Relaxed structures: P63/mmc Mg(10-10) on P63/m Ba4Ta2O9(10-10)

6 cells of Mg(10-10) on 1 of Ba4Ta2O9(10-10), with [1-210] along [1-210]; the film is strained by +4.5% and −3.4% in the plane and +0.2% along its normal. The learned potential PET-MAD placed the film on the substrate, for up to three pairs of terminations. DFT then relaxed up to 6 Å on each side of the interface, with the rest of the substrate held and the rest of the film rigid, and the same atoms of each slab alone.

The interface (Ba32Mg60O72Ta16), relaxed in r2SCAN+rVV10:
180
Lattice="6.0694 0 0 0 16.4172 0 0 0 50.4" pbc="T T F"
O 5.56 9.933 6.868
Ba 3.077 10.426 6.872
Ba 3.089 14.191 6.871
O 5.569 14.692 6.874
O 1.23 12.307 7.497
O 4.557 12.311 7.938
Ta 0.007 10.805 8.416
Ta 0.015 13.809 8.418
O 1.645 9.925 8.874
O 1.654 14.685 8.879
O 4.831 10.023 9.628
O 4.841 14.597 9.631
O 0.296 12.307 9.989
Ba 3.052 8.214 10.277
Ba 3.039 12.316 10.257
Ba 3.061 16.407 10.269
Ba 3.114 4.103 10.619
O 5.847 4.1 10.606
O 1.495 1.842 10.978
O 1.492 6.356 10.976
O 4.533 1.688 11.476
O 4.531 6.513 11.477
Ta 0.064 2.595 11.94
Ta 0.062 5.605 11.942
Ba 6.059 10.38 11.952
Ba 6.061 14.256 11.955
O 2.642 9.966 12.083
O 2.644 14.663 12.083
O 1.482 4.101 12.628
O 4.198 12.313 12.726
O 4.834 4.1 12.977
O 1.576 12.313 13.23
O 0.415 1.774 13.627
O 0.415 6.435 13.627
Ba 3.035 2.171 13.737
Ba 3.035 6.038 13.737
Ta 3.035 10.827 13.737
Ta 3.035 13.799 13.737
O 4.665 9.983 14.199
O 4.665 14.643 14.199
O 1.82 9.983 14.918
O 1.82 14.643 14.918
O 3.325 12.313 15.255
Ba 0 0 15.489
Ba 0 4.104 15.489
Ba 0 8.209 15.489
Ba 0 12.313 15.489
O 2.745 4.104 15.724
O 4.249 1.774 16.061
O 4.249 6.435 16.061
O 1.405 1.774 16.78
O 1.405 6.435 16.78
Ta 3.035 2.618 17.241
Ta 3.035 5.59 17.241
Ba 3.035 10.379 17.241
Ba 3.035 14.246 17.241
O 5.654 9.983 17.351
O 5.654 14.643 17.351
O 4.494 4.104 17.749
O 1.169 12.313 17.984
O 1.866 4.104 18.251
O 4.61 12.313 18.486
O 3.45 1.774 18.884
O 3.45 6.435 18.884
Ba 0 2.171 18.994
Ba 0 6.038 18.994
Ta 0 10.827 18.994
Ta 0 13.799 18.994
O 1.63 9.983 19.455
O 1.63 14.643 19.455
O 4.855 9.983 20.175
O 4.855 14.643 20.175
O 0.29 12.313 20.511
Ba 3.035 0 20.746
Ba 3.035 4.104 20.746
Ba 3.035 8.209 20.746
Ba 3.035 12.313 20.746
O 5.779 4.104 20.98
O 1.214 1.774 21.317
O 1.214 6.435 21.317
O 4.439 1.774 22.037
O 4.439 6.435 22.037
Ta 0 2.618 22.498
Ta 0 5.59 22.498
Ba 0 10.379 22.498
Ba 0 14.246 22.498
O 2.619 9.983 22.608
O 2.619 14.643 22.608
O 1.456 4.103 23.059
O 4.253 12.313 23.229
O 4.889 4.103 23.527
O 1.559 12.312 23.621
O 0.376 1.755 24.157
Ba 3.043 2.102 24.242
Ba 3.039 6.096 24.246
O 0.379 6.457 24.15
Ta 2.989 10.818 24.282
Ta 2.99 13.808 24.282
O 4.584 9.879 24.722
O 4.584 14.747 24.723
O 1.568 10.08 25.272
O 1.569 14.544 25.273
O 3.322 12.312 25.609
Ba 6.025 12.312 25.698
Ba 0.022 4.098 25.95
Ba 0.003 8.305 26
Ba 0.004 16.314 26.018
O 2.871 4.074 26.265
O 4.397 1.753 26.827
O 4.437 6.392 26.786
O 1.515 6.433 27.041
O 1.465 1.766 27.119
Ta 3.011 2.601 27.742
Ta 3.032 5.59 27.727
O 4.392 4.092 28.434
O 1.736 4.118 28.66
Ba 6.067 6.211 29.245
Ba 6.048 2.063 29.324
O 3.169 6.221 29.54
O 3.138 2.022 29.593
Mg 3.086 4.101 30.231
Mg 3.171 1.259 31.513
Mg 3.246 6.83 31.529
Mg 1.675 9.585 31.529
Mg 4.751 9.575 31.557
Mg 1.657 14.931 31.627
Mg 4.705 14.94 31.621
Mg 5.291 4.314 32.227
Mg 3.194 12.137 32.483
Mg 0.16 12.189 32.461
Mg 0.162 1.1 32.734
Mg 0.301 7.066 32.652
Mg 3.078 3.471 34.086
Mg 3.154 9.009 34.252
Mg 0.128 9.384 34.441
Mg 0.135 14.648 34.404
Mg 3.169 14.621 34.377
Mg 0.152 3.482 34.709
Mg 4.66 6.256 35.12
Mg 1.674 0.855 35.349
Mg 4.653 0.861 35.322
Mg 1.651 6.335 35.305
Mg 1.674 11.916 35.298
Mg 4.676 11.918 35.301
Mg 1.651 3.648 37.147
Mg 4.686 3.648 37.147
Mg 1.651 9.121 37.147
Mg 4.686 9.121 37.147
Mg 1.651 14.593 37.147
Mg 4.686 14.593 37.147
Mg 0.134 0.912 38.089
Mg 3.169 0.912 38.089
Mg 0.134 6.384 38.089
Mg 3.169 6.384 38.089
Mg 0.134 11.857 38.089
Mg 3.169 11.857 38.089
Mg 0.131 3.649 39.919
Mg 3.166 3.649 39.919
Mg 0.131 9.121 39.919
Mg 3.166 9.121 39.919
Mg 0.131 14.594 39.919
Mg 3.166 14.594 39.919
Mg 1.648 0.911 40.798
Mg 4.683 0.911 40.798
Mg 1.648 6.384 40.798
Mg 4.683 6.384 40.798
Mg 1.648 11.856 40.798
Mg 4.683 11.856 40.798
Mg 1.648 3.645 42.725
Mg 4.683 3.645 42.725
Mg 1.648 9.117 42.725
Mg 4.683 9.117 42.725
Mg 1.648 14.59 42.725
Mg 4.683 14.59 42.725
Mg 0.131 0.908 43.493
Mg 3.166 0.908 43.493
Mg 0.131 6.381 43.493
Mg 3.166 6.381 43.493
Mg 0.131 11.853 43.493
Mg 3.166 11.853 43.493

The strained slab of P63/mmc Mg(10-10) alone (Mg60), relaxed in r2SCAN+rVV10:
60
Lattice="6.0694 0 0 0 16.4172 0 0 0 25.6" pbc="T T F"
Mg 1.643 3.6 6.927
Mg 4.677 3.599 6.927
Mg 1.642 9.071 6.928
Mg 4.677 9.072 6.927
Mg 1.644 14.546 6.928
Mg 4.678 14.545 6.927
Mg 0.125 0.863 7.688
Mg 3.16 0.862 7.688
Mg 0.126 6.334 7.686
Mg 3.16 6.333 7.689
Mg 0.126 11.805 7.688
Mg 3.161 11.806 7.687
Mg 0.125 3.596 9.621
Mg 3.16 3.587 9.622
Mg 0.125 9.062 9.622
Mg 3.159 9.064 9.621
Mg 0.127 14.539 9.62
Mg 3.16 14.535 9.622
Mg 1.642 0.856 10.498
Mg 4.676 0.853 10.497
Mg 1.643 6.328 10.497
Mg 4.676 6.324 10.497
Mg 1.642 11.8 10.497
Mg 4.677 11.797 10.497
Mg 1.643 3.587 12.327
Mg 4.678 3.587 12.327
Mg 1.643 9.059 12.327
Mg 4.678 9.059 12.327
Mg 1.643 14.532 12.327
Mg 4.678 14.532 12.327
Mg 0.126 0.851 13.269
Mg 3.161 0.851 13.269
Mg 0.126 6.323 13.269
Mg 3.161 6.323 13.269
Mg 0.126 11.795 13.269
Mg 3.161 11.795 13.269
Mg 0.123 3.588 15.099
Mg 3.158 3.588 15.099
Mg 0.123 9.06 15.099
Mg 3.158 9.06 15.099
Mg 0.123 14.532 15.099
Mg 3.158 14.532 15.099
Mg 1.641 0.85 15.979
Mg 4.676 0.85 15.979
Mg 1.641 6.322 15.979
Mg 4.676 6.322 15.979
Mg 1.641 11.795 15.979
Mg 4.676 11.795 15.979
Mg 1.641 3.584 17.905
Mg 4.675 3.584 17.905
Mg 1.641 9.056 17.905
Mg 4.675 9.056 17.905
Mg 1.641 14.528 17.905
Mg 4.675 14.528 17.905
Mg 0.123 0.847 18.673
Mg 3.158 0.847 18.673
Mg 0.123 6.319 18.673
Mg 3.158 6.319 18.673
Mg 0.123 11.792 18.673
Mg 3.158 11.792 18.673
